Relaxed point defects in Ba2CdSe3 (Pnma)

Each is one defect in a periodic cell, named by the atoms that it adds and removes. Nearby atoms may have rearranged, and its site needn't be the most stable one. Unless it was free, the lattice is the bulk crystal's, which may come from another functional.

Ba in place of one Se atom (Ba25Cd12Se35, charge +3, atomic moments summing to 0.4 μB), relaxed in r2SCAN+rVV10:
72
Lattice="-9.2407 -4.4997 0 -9.2407 8.9994 0 0 -4.4997 -17.9144" pbc="T T T"
Ba -11.488 -5.602 -17.204
Ba -11.462 -1.128 -17.169
Ba -11.462 3.383 -17.197
Se -8.22 -5.612 -16.6
Se -8.195 -1.162 -16.62
Se -8.177 3.363 -16.63
Se -13.763 -3.397 -16.175
Se -4.486 -3.382 -16.208
Se -13.75 1.138 -16.207
Cd -5.803 -5.61 -15.569
Cd -15.019 -1.119 -15.553
Cd -5.793 -1.167 -15.517
Ba -8.536 1.098 -14.191
Ba -8.612 -3.366 -14.085
Ba -17.814 1.115 -14.114
Se -11.044 -5.641 -13.928
Se -11.094 -1.113 -13.887
Se -11.021 3.35 -13.941
Se -6.402 -5.603 -12.971
Se -15.614 -1.131 -12.957
Se -6.399 -1.172 -12.933
Ba -13.246 1.151 -12.856
Ba -13.238 -3.423 -12.827
Ba -3.954 -3.395 -12.824
Cd -10.557 -5.663 -11.376
Cd -10.58 -1.055 -11.36
Cd -10.376 3.297 -11.438
Se -8.937 1.042 -10.903
Se -9.355 -3.307 -10.68
Se -9.199 5.578 -10.677
Se -12.712 3.26 -10.178
Se -3.598 -1.156 -10.136
Ba -7.286 -5.48 -9.955
Se -12.886 -0.772 -9.921
Ba -6.956 3.275 -9.808
Ba -6.778 -1.247 -9.658
Ba -10.733 1.058 -8.395
Ba -11.663 -3.331 -8.162
Ba -11.593 5.594 -8.178
Ba -13.99 1.737 -7.835
Se -5.645 -3.912 -7.676
Se -5.658 1.169 -7.714
Se -9.449 -5.616 -7.24
Se -9.095 -1.229 -7.154
Se -9.157 3.413 -7.171
Cd -7.98 5.743 -6.695
Cd -7.98 -3.545 -6.495
Cd -7.902 1.1 -6.434
Se -12.295 1.164 -5.208
Ba -5.304 -1.143 -5.065
Se -2.89 1.101 -4.931
Ba -5.355 3.219 -4.918
Se -12.119 5.631 -4.916
Ba -14.607 3.581 -4.635
Se -7.426 5.64 -4.111
Se -7.558 -3.298 -3.913
Se -7.515 1.071 -3.888
Ba -10.002 -1.133 -3.821
Ba -0.715 -1.119 -3.797
Ba -9.935 3.397 -3.841
Cd -12.739 1.133 -2.434
Cd -3.456 1.097 -2.325
Cd -12.656 5.657 -2.295
Se -4.767 -1.133 -1.713
Se -4.746 3.382 -1.724
Se -13.939 3.381 -1.565
Se -10.362 1.148 -1.384
Se -10.311 -3.355 -1.277
Se -10.251 5.614 -1.296
Ba -7.045 -3.358 -0.662
Ba -7.026 1.099 -0.674
Ba -7.014 5.599 -0.693

Ba in place of one Se atom (Ba25Cd12Se35, charge +1, atomic moments summing to 0.4 μB), loosely relaxed in r2SCAN+rVV10:
72
Lattice="-9.2407 -4.4997 0 -9.2407 8.9994 0 0 -4.4997 -17.9144" pbc="T T T"
Ba -11.504 -5.61 -17.2
Ba -11.5 -1.134 -17.166
Ba -11.494 3.383 -17.214
Se -8.22 -5.625 -16.599
Se -8.21 -1.176 -16.617
Se -8.191 3.372 -16.636
Se -13.776 -3.394 -16.156
Se -4.505 -3.392 -16.198
Se -13.774 1.139 -16.194
Cd -5.819 -5.613 -15.517
Cd -5.802 -1.168 -15.521
Cd -15.039 -1.117 -15.537
Ba -8.54 1.096 -14.203
Ba -8.611 -3.371 -14.06
Ba -17.821 1.122 -14.101
Se -11.024 3.334 -13.987
Se -11.057 -5.624 -13.936
Se -11.088 -1.109 -13.886
Se -15.63 -1.131 -12.951
Se -6.423 -5.59 -12.928
Se -6.39 -1.167 -12.941
Ba -13.237 -3.398 -12.778
Ba -3.94 -3.392 -12.8
Ba -13.267 1.155 -12.801
Cd -10.317 3.284 -11.492
Cd -10.518 -5.638 -11.376
Cd -10.498 -1.069 -11.355
Se -8.859 1.064 -10.934
Se -9.278 -3.338 -10.687
Se -9.229 5.585 -10.732
Se -12.659 3.352 -10.292
Se -3.577 -1.136 -10.153
Se -12.804 -0.802 -9.978
Ba -7.23 -5.606 -9.772
Ba -6.922 3.398 -9.705
Ba -6.76 -1.249 -9.644
Ba -10.679 1.091 -8.462
Ba -11.64 -3.331 -8.159
Ba -11.54 5.587 -8.155
Ba -13.795 1.781 -7.948
Se -5.63 -3.744 -7.681
Se -5.657 1.157 -7.702
Se -9.496 -5.619 -7.183
Se -9.105 -1.212 -7.146
Se -9.169 3.434 -7.096
Cd -16.847 1.271 -6.791
Cd -8.01 -3.563 -6.537
Cd -7.931 1.143 -6.441
Ba -5.336 -1.159 -5.11
Se -12.277 1.096 -5.13
Se -2.943 1.126 -4.933
Ba -5.446 3.303 -4.931
Se -12.183 5.594 -4.909
Ba -14.68 3.456 -4.75
Se -7.553 5.615 -3.952
Se -7.566 -3.333 -3.939
Se -7.522 1.054 -3.885
Ba -0.748 -1.155 -3.837
Ba -10.009 -1.139 -3.842
Ba -9.964 3.396 -3.849
Cd -12.753 1.108 -2.433
Cd -3.489 1.104 -2.347
Cd -12.715 5.625 -2.314
Se -4.79 -1.136 -1.716
Se -4.771 3.366 -1.681
Se -13.982 3.355 -1.595
Se -10.335 -3.357 -1.284
Se -10.375 1.135 -1.347
Se -10.331 5.608 -1.254
Ba -7.054 -3.372 -0.696
Ba -7.041 1.093 -0.685
Ba -7.056 5.595 -0.719

Ba in place of one Se atom (Ba25Cd12Se35, charge -1, atomic moments summing to 0.5 μB), loosely relaxed in r2SCAN+rVV10:
72
Lattice="-9.2407 -4.4997 0 -9.2407 8.9994 0 0 -4.4997 -17.9144" pbc="T T T"
Ba -11.359 -5.469 -17.366
Ba -11.364 3.383 -17.289
Ba -11.251 -1.088 -17.246
Se -7.934 -1.115 -16.69
Se -8.088 -5.733 -16.643
Se -8.034 3.469 -16.466
Se -13.597 1.114 -16.283
Se -4.358 -3.39 -16.204
Se -13.4 -3.297 -15.833
Cd -5.684 -5.667 -15.56
Cd -5.565 -1.143 -15.466
Cd -14.846 -0.995 -15.341
Ba -8.478 -3.384 -14.114
Ba -17.764 1.157 -14.051
Se -10.954 -5.594 -13.968
Ba -8.469 1.163 -14.028
Se -10.885 -1.089 -13.924
Se -10.944 3.377 -13.931
Se -6.298 -5.614 -12.98
Se -6.305 -1.119 -12.955
Ba -3.853 -3.376 -12.791
Se -15.548 -1.077 -12.846
Ba -13.08 1.15 -12.767
Ba -13.074 -3.35 -12.639
Cd -10.368 -5.614 -11.391
Cd -10.355 -1.094 -11.325
Cd -10.392 3.383 -11.321
Se -9.075 -3.369 -10.731
Se -9.068 1.147 -10.724
Se -9.098 5.648 -10.72
Se -3.499 -1.135 -10.252
Se -12.795 3.405 -10.254
Se -12.742 -1.129 -10.221
Ba -6.84 -1.093 -9.745
Ba -6.864 3.438 -9.652
Ba -6.863 -5.625 -9.644
Ba -11.552 -3.428 -8.223
Ba -11.785 1.141 -8.192
Ba -11.534 5.666 -8.239
Se -5.707 -3.266 -7.771
Se -5.667 1.119 -7.762
Se -15.067 1.128 -7.63
Se -9.45 3.291 -7.489
Se -9.454 -1.051 -7.328
Se -9.224 -5.621 -7.201
Cd -8.128 -3.263 -6.674
Cd -8.108 1.155 -6.735
Cd -8.085 5.409 -5.888
Ba -5.252 3.312 -5.332
Ba -14.726 3.537 -5.311
Ba -5.31 -1.061 -5.147
Se -12.212 5.741 -5.083
Se -2.852 1.163 -4.996
Se -12.434 1.147 -4.889
Ba -10.403 3.303 -4.337
Se -7.606 -3.046 -4.116
Se -7.548 1.276 -4.134
Ba -0.663 -1.109 -3.865
Ba -10.074 -0.975 -3.85
Se -16.168 2.598 -2.717
Ba -7.809 4.041 -2.458
Cd -3.489 1.102 -2.404
Cd -12.846 5.128 -2.391
Cd -13.009 2.09 -2.209
Se -4.628 -1.22 -1.779
Se -4.72 3.392 -1.787
Se -10.088 1.312 -1.429
Se -10.314 5.643 -1.435
Se -10.296 -3.312 -1.335
Ba -6.969 -3.534 -0.959
Ba -6.836 0.903 -0.696
Ba -6.356 5.834 -0.039

Cd in place of one Se atom (Ba24Cd13Se35, charge +2), relaxed in r2SCAN+rVV10:
72
Lattice="-9.2407 -4.4997 0 -9.2407 8.9994 0 0 -4.4997 -17.9144" pbc="T T T"
Ba -11.491 -5.593 -17.223
Ba -11.485 -1.129 -17.207
Ba -11.477 3.381 -17.179
Se -8.216 -5.615 -16.614
Se -8.212 -1.148 -16.636
Se -8.202 3.363 -16.616
Se -13.762 -3.383 -16.192
Se -4.505 -3.367 -16.205
Se -13.748 1.128 -16.2
Cd -5.806 -5.618 -15.56
Cd -15.035 -1.12 -15.551
Cd -5.815 -1.135 -15.536
Ba -8.597 -3.364 -14.084
Ba -17.829 1.113 -14.077
Ba -8.583 1.119 -14.131
Se -11.032 -5.628 -13.924
Se -11.065 -1.118 -13.892
Se -11.061 3.373 -13.844
Se -6.387 -5.61 -12.962
Se -15.62 -1.134 -12.965
Se -6.402 -1.125 -12.95
Ba -13.201 -3.391 -12.794
Ba -3.965 -3.358 -12.814
Ba -13.231 1.117 -12.791
Cd -10.465 -5.645 -11.358
Cd -10.495 -1.095 -11.343
Cd -10.512 3.334 -11.293
Se -9.031 1.108 -10.801
Se -9.222 -3.342 -10.675
Se -9.186 5.583 -10.643
Se -3.564 -1.167 -10.191
Se -12.83 -0.946 -10.031
Se -12.888 3.124 -9.96
Ba -7.034 -5.518 -9.822
Ba -6.894 3.326 -9.791
Ba -6.806 -1.16 -9.668
Ba -11.011 1.104 -8.301
Ba -11.624 -3.381 -8.199
Ba -11.629 5.576 -8.171
Cd -14.351 1.33 -7.789
Se -5.675 -3.502 -7.679
Se -5.641 1.169 -7.709
Se -9.304 -5.678 -7.259
Se -9.214 -1.186 -7.185
Se -9.113 3.445 -7.223
Cd -7.795 5.707 -6.688
Cd -8.026 -3.46 -6.531
Cd -7.945 1.096 -6.516
Se -12.356 1.168 -5.297
Ba -5.319 -1.143 -5.109
Se -2.875 1.078 -4.958
Ba -5.357 3.242 -5.01
Ba -14.609 3.55 -4.917
Se -12.107 5.643 -4.938
Se -7.426 5.624 -4.079
Se -7.549 -3.31 -3.941
Ba -10.007 -1.132 -3.858
Se -7.527 1.073 -3.947
Ba -9.927 3.405 -3.883
Ba -0.674 -1.134 -3.826
Cd -12.779 1.14 -2.534
Cd -3.466 1.089 -2.362
Cd -12.686 5.648 -2.339
Se -4.751 3.378 -1.76
Se -4.773 -1.132 -1.708
Se -13.986 3.38 -1.696
Se -10.404 1.153 -1.434
Se -10.328 -3.367 -1.284
Se -10.284 5.623 -1.305
Ba -7.052 -3.372 -0.69
Ba -7.048 1.107 -0.712
Ba -7.024 5.61 -0.715

Cd in place of one Se atom (Ba24Cd13Se35, charge -2), relaxed in r2SCAN+rVV10:
72
Lattice="-9.2407 -4.4997 0 -9.2407 8.9994 0 0 -4.4997 -17.9144" pbc="T T T"
Ba -11.475 -5.609 -17.186
Ba -11.465 -1.119 -17.168
Ba -11.477 3.378 -17.201
Se -8.165 -5.644 -16.609
Se -8.167 -1.139 -16.618
Se -8.182 3.364 -16.629
Se -13.751 -3.366 -16.214
Se -4.491 -3.388 -16.195
Se -13.739 1.116 -16.221
Cd -5.765 -5.643 -15.518
Cd -15.028 -1.118 -15.547
Cd -5.765 -1.13 -15.537
Ba -8.531 1.115 -14.065
Se -11.03 -5.539 -13.982
Ba -8.533 -3.389 -14.042
Ba -17.884 1.116 -14.042
Se -11.032 3.281 -14.011
Se -10.976 -1.127 -13.94
Se -15.605 -1.086 -12.97
Se -6.331 -1.144 -12.967
Se -6.36 -5.659 -12.95
Ba -13.148 -3.381 -12.807
Ba -3.804 -3.377 -12.775
Ba -13.133 1.128 -12.785
Cd -10.355 -1.148 -11.354
Cd -10.176 3.416 -11.411
Cd -10.268 -5.686 -11.328
Se -9.064 -3.313 -10.674
Se -9.061 1.029 -10.694
Cd -9.025 5.617 -10.452
Se -12.758 -1.146 -10.28
Se -3.572 -1.067 -10.272
Se -12.718 3.367 -10.302
Ba -6.718 -5.486 -9.696
Ba -6.836 -1.119 -9.685
Ba -6.744 3.218 -9.711
Ba -11.605 1.133 -8.266
Ba -11.624 -3.378 -8.232
Ba -11.733 5.648 -8.208
Cd -8.181 5.621 -7.777
Se -5.704 -3.326 -7.588
Se -14.787 1.122 -7.606
Se -5.69 1.085 -7.583
Se -9.406 -1.118 -7.18
Se -9.431 -5.543 -7.099
Se -9.431 3.3 -7.108
Cd -8.127 -3.345 -6.525
Cd -8.108 1.108 -6.532
Ba -5.329 -1.117 -5.065
Ba -14.656 3.306 -5.099
Ba -5.406 3.432 -5.105
Se -12.12 1.124 -4.922
Se -2.896 1.133 -4.935
Se -12.164 5.605 -4.938
Se -7.517 5.619 -3.981
Se -7.503 -3.353 -3.94
Se -7.503 1.099 -3.935
Ba -0.677 -1.169 -3.845
Ba -9.971 -1.12 -3.813
Ba -9.917 3.413 -3.845
Cd -12.718 1.131 -2.368
Cd -3.475 1.121 -2.374
Cd -12.732 5.611 -2.367
Se -4.761 -1.128 -1.681
Se -14.003 3.372 -1.667
Se -4.747 3.367 -1.672
Se -10.322 -3.366 -1.271
Se -10.321 1.141 -1.259
Se -10.345 5.622 -1.261
Ba -7.043 5.606 -0.773
Ba -7.035 -3.391 -0.714
Ba -7.027 1.113 -0.708

Cd in place of one Se atom (Ba24Cd13Se35, charge -4), relaxed in r2SCAN+rVV10:
72
Lattice="-9.2407 -4.4997 0 -9.2407 8.9994 0 0 -4.4997 -17.9144" pbc="T T T"
Ba -11.431 -5.617 -17.191
Ba -11.467 -1.112 -17.171
Ba -11.466 3.379 -17.182
Se -8.155 -5.641 -16.598
Se -8.169 -1.13 -16.603
Se -8.179 3.357 -16.614
Se -13.719 -3.4 -16.267
Se -4.463 -3.346 -16.255
Se -13.748 1.116 -16.237
Cd -14.991 -1.15 -15.568
Cd -5.718 -5.607 -15.54
Cd -5.738 -1.125 -15.54
Se -11.033 -5.537 -13.98
Ba -8.537 -3.4 -14.028
Ba -8.542 1.136 -14.04
Se -11.05 3.268 -13.993
Se -10.983 -1.116 -13.94
Ba -17.844 1.119 -13.921
Se -6.329 -5.598 -12.999
Se -15.581 -1.136 -13.012
Se -6.336 -1.141 -12.968
Ba -13.139 -3.383 -12.817
Ba -3.796 -3.378 -12.781
Ba -13.198 1.127 -12.769
Cd -10.344 -1.14 -11.353
Cd -10.292 -5.791 -11.284
Cd -10.234 3.521 -11.329
Se -9.088 -3.324 -10.682
Se -9.081 1.049 -10.695
Cd -8.777 5.623 -10.56
Se -12.75 -1.157 -10.279
Se -3.634 -1.029 -10.287
Se -12.791 3.307 -10.306
Ba -6.726 3.231 -9.755
Ba -6.726 -5.493 -9.716
Ba -6.87 -1.113 -9.658
Ba -11.632 1.127 -8.261
Ba -11.683 5.633 -8.341
Ba -11.631 -3.395 -8.24
Cd -8.229 5.604 -7.832
Se -5.706 -3.31 -7.562
Se -14.809 1.105 -7.548
Se -5.703 1.084 -7.541
Se -9.435 -1.122 -7.155
Se -9.42 -5.523 -7.109
Se -9.447 3.266 -7.098
Cd -8.14 -3.337 -6.513
Cd -8.139 1.098 -6.508
Ba -5.324 -1.123 -5.066
Ba -14.659 3.31 -5.113
Ba -5.41 3.431 -5.096
Se -12.152 5.606 -4.965
Se -12.114 1.129 -4.904
Se -2.891 1.127 -4.929
Se -7.516 5.621 -3.95
Se -7.49 -3.345 -3.916
Ba -0.671 -1.165 -3.871
Se -7.496 1.091 -3.907
Ba -9.915 3.412 -3.859
Ba -9.974 -1.122 -3.81
Cd -12.747 1.136 -2.353
Cd -3.506 1.12 -2.364
Cd -12.752 5.617 -2.393
Se -4.766 -1.13 -1.671
Se -14.005 3.382 -1.665
Se -4.747 3.37 -1.667
Se -10.322 -3.383 -1.287
Se -10.321 1.154 -1.265
Se -10.354 5.626 -1.271
Ba -7.044 5.613 -0.759
Ba -7.045 -3.392 -0.684
Ba -7.023 1.118 -0.686

Cd in place of one Se atom (Ba24Cd13Se35, charge +1, atomic moments summing to 0.5 μB), relaxed in r2SCAN+rVV10:
72
Lattice="-9.2407 -4.4997 0 -9.2407 8.9994 0 0 -4.4997 -17.9144" pbc="T T T"
Ba -11.482 -5.601 -17.202
Ba -11.475 -1.124 -17.205
Ba -11.475 3.383 -17.191
Se -8.199 -5.623 -16.611
Se -8.187 -1.141 -16.637
Se -8.187 3.366 -16.629
Se -13.75 -3.378 -16.193
Se -4.5 -3.373 -16.191
Se -13.746 1.129 -16.2
Cd -5.796 -5.621 -15.539
Cd -15.029 -1.121 -15.548
Cd -5.796 -1.13 -15.529
Ba -8.574 -3.37 -14.086
Ba -17.817 1.12 -14.085
Ba -8.559 1.119 -14.136
Se -11.026 -5.626 -13.915
Se -11.032 -1.12 -13.93
Se -11.03 3.373 -13.903
Se -15.627 -1.123 -12.964
Se -6.393 -5.62 -12.949
Se -6.388 -1.128 -12.946
Ba -13.196 -3.378 -12.794
Ba -3.955 -3.381 -12.783
Ba -13.208 1.121 -12.801
Cd -10.452 -1.116 -11.374
Cd -10.451 -5.632 -11.346
Cd -10.478 3.354 -11.339
Se -9.039 1.113 -10.802
Se -9.171 -3.355 -10.683
Se -9.162 5.601 -10.667
Se -3.562 -1.152 -10.197
Se -12.807 -1.035 -10.17
Se -12.842 3.242 -10.122
Ba -7.009 -5.554 -9.759
Ba -6.917 3.334 -9.765
Ba -6.814 -1.15 -9.664
Ba -11.151 1.109 -8.317
Ba -11.641 -3.359 -8.208
Ba -11.629 5.574 -8.187
Cd -14.372 1.166 -7.76
Se -5.685 -3.483 -7.668
Se -5.668 1.185 -7.691
Se -9.395 -5.628 -7.233
Se -9.248 -1.163 -7.196
Se -9.212 3.423 -7.204
Cd -7.811 5.717 -6.747
Cd -8.058 -3.446 -6.542
Cd -8.001 1.123 -6.524
Ba -5.331 -1.139 -5.113
Se -12.275 1.145 -5.117
Ba -5.363 3.289 -4.998
Ba -14.61 3.484 -4.953
Se -2.895 1.099 -4.947
Se -12.13 5.634 -4.938
Se -7.482 5.623 -4.068
Se -7.538 -3.329 -3.95
Se -7.521 1.081 -3.949
Ba -9.941 3.39 -3.876
Ba -9.997 -1.124 -3.844
Ba -0.692 -1.134 -3.842
Cd -12.736 1.137 -2.462
Cd -3.469 1.099 -2.357
Cd -12.699 5.643 -2.346
Se -4.775 -1.129 -1.708
Se -13.991 3.382 -1.686
Se -4.752 3.374 -1.719
Se -10.359 1.142 -1.356
Se -10.325 -3.362 -1.282
Se -10.299 5.627 -1.301
Ba -7.044 -3.373 -0.699
Ba -7.041 1.107 -0.705
Ba -7.028 5.613 -0.735

Cd in place of one Se atom (Ba24Cd13Se35, charge -1, atomic moments summing to 0.5 μB), relaxed in r2SCAN+rVV10:
72
Lattice="-9.2407 -4.4997 0 -9.2407 8.9994 0 0 -4.4997 -17.9144" pbc="T T T"
Ba -11.483 -5.605 -17.207
Ba -11.465 -1.121 -17.177
Ba -11.479 3.378 -17.21
Se -8.164 -5.636 -16.621
Se -8.166 -1.136 -16.623
Se -8.179 3.36 -16.638
Se -13.75 -3.364 -16.19
Se -4.495 -3.385 -16.179
Se -13.738 1.117 -16.194
Cd -5.772 -5.638 -15.515
Cd -15.035 -1.12 -15.534
Cd -5.772 -1.126 -15.533
Ba -8.531 -3.382 -14.07
Ba -17.861 1.128 -14.139
Ba -8.529 1.114 -14.091
Se -11.026 -5.56 -13.985
Se -11.018 3.316 -13.991
Se -10.978 -1.125 -13.933
Se -6.346 -1.136 -12.951
Se -6.384 -5.671 -12.933
Se -15.646 -1.071 -12.945
Ba -13.159 -3.375 -12.807
Ba -3.852 -3.373 -12.791
Ba -13.147 1.12 -12.792
Cd -10.343 -5.683 -11.388
Cd -10.334 -1.144 -11.36
Cd -10.271 3.411 -11.43
Se -9.087 -3.372 -10.694
Se -9.077 1.094 -10.708
Cd -9.007 5.629 -10.397
Se -12.738 -1.145 -10.286
Se -3.547 -1.108 -10.259
Se -12.695 3.398 -10.275
Ba -6.67 -5.497 -9.676
Ba -6.849 -1.125 -9.675
Ba -6.683 3.235 -9.671
Ba -11.629 -3.379 -8.225
Ba -11.597 1.121 -8.248
Ba -11.759 5.642 -8.118
Cd -8.155 5.616 -7.7
Se -5.713 -3.322 -7.589
Se -14.769 1.128 -7.608
Se -5.68 1.07 -7.594
Se -9.386 -1.123 -7.214
Se -9.435 -5.557 -7.144
Se -9.426 3.299 -7.141
Cd -8.134 -3.357 -6.523
Cd -8.1 1.107 -6.534
Ba -14.646 3.306 -5.079
Ba -5.389 3.427 -5.092
Ba -5.327 -1.116 -5.047
Se -12.111 1.125 -4.928
Se -2.886 1.127 -4.942
Se -12.17 5.603 -4.912
Se -7.507 -3.361 -3.951
Se -7.52 5.616 -4.014
Se -7.501 1.103 -3.949
Ba -0.676 -1.173 -3.849
Ba -9.967 -1.12 -3.819
Ba -9.913 3.411 -3.848
Cd -12.708 1.134 -2.371
Cd -3.468 1.12 -2.379
Cd -12.731 5.61 -2.342
Se -4.76 -1.125 -1.675
Se -14.004 3.368 -1.664
Se -4.74 3.369 -1.68
Se -10.318 -3.368 -1.274
Se -10.313 1.142 -1.267
Se -10.336 5.624 -1.266
Ba -7.04 5.603 -0.788
Ba -7.03 -3.391 -0.723
Ba -7.022 1.12 -0.716

Cd in place of one Se atom (Ba24Cd13Se35, charge -3, atomic moments summing to 0.4 μB), relaxed in r2SCAN+rVV10:
72
Lattice="-9.2407 -4.4997 0 -9.2407 8.9994 0 0 -4.4997 -17.9144" pbc="T T T"
Ba -11.45 -5.612 -17.182
Ba -11.46 -1.113 -17.168
Ba -11.463 3.38 -17.185
Se -8.161 -5.64 -16.609
Se -8.166 -1.136 -16.612
Se -8.182 3.361 -16.624
Se -13.731 -3.379 -16.247
Se -4.474 -3.366 -16.23
Se -13.739 1.117 -16.233
Cd -15.015 -1.135 -15.567
Cd -5.747 -5.621 -15.542
Cd -5.754 -1.124 -15.538
Se -11.029 -5.541 -13.979
Ba -8.54 -3.392 -14.031
Ba -8.543 1.128 -14.047
Se -11.044 3.277 -13.993
Se -10.987 -1.12 -13.939
Ba -17.839 1.119 -13.938
Se -6.323 -5.587 -12.996
Se -15.574 -1.143 -13.007
Se -6.337 -1.142 -12.973
Ba -13.142 -3.389 -12.809
Ba -3.797 -3.373 -12.77
Ba -13.181 1.129 -12.77
Cd -10.353 -1.141 -11.351
Cd -10.287 -5.737 -11.295
Cd -10.226 3.472 -11.346
Se -9.077 -3.315 -10.68
Se -9.072 1.04 -10.694
Cd -8.901 5.622 -10.501
Se -12.754 -1.156 -10.278
Se -3.616 -1.042 -10.279
Se -12.78 3.319 -10.303
Ba -6.736 -5.51 -9.723
Ba -6.856 -1.116 -9.672
Ba -6.745 3.247 -9.749
Ba -11.626 1.129 -8.26
Ba -11.696 5.632 -8.303
Ba -11.626 -3.392 -8.238
Cd -8.221 5.61 -7.807
Se -5.703 -3.319 -7.583
Se -14.809 1.11 -7.569
Se -5.697 1.087 -7.57
Se -9.422 -1.122 -7.164
Se -9.426 -5.52 -7.093
Se -9.44 3.267 -7.088
Cd -8.124 -3.337 -6.519
Cd -8.117 1.096 -6.519
Ba -5.32 -1.122 -5.076
Ba -14.657 3.308 -5.12
Ba -5.41 3.432 -5.112
Se -12.152 5.605 -4.952
Se -12.119 1.122 -4.907
Se -2.895 1.134 -4.928
Se -7.511 5.619 -3.957
Se -7.491 -3.346 -3.924
Ba -0.67 -1.165 -3.862
Se -7.493 1.092 -3.918
Ba -9.915 3.409 -3.855
Ba -9.97 -1.12 -3.811
Cd -12.725 1.133 -2.359
Cd -3.482 1.119 -2.369
Cd -12.731 5.615 -2.385
Se -4.76 -1.13 -1.675
Se -14.002 3.378 -1.668
Se -4.747 3.367 -1.672
Se -10.32 -3.373 -1.278
Se -10.321 1.148 -1.259
Se -10.347 5.627 -1.267
Ba -7.046 5.609 -0.761
Ba -7.04 -3.393 -0.695
Ba -7.028 1.116 -0.698
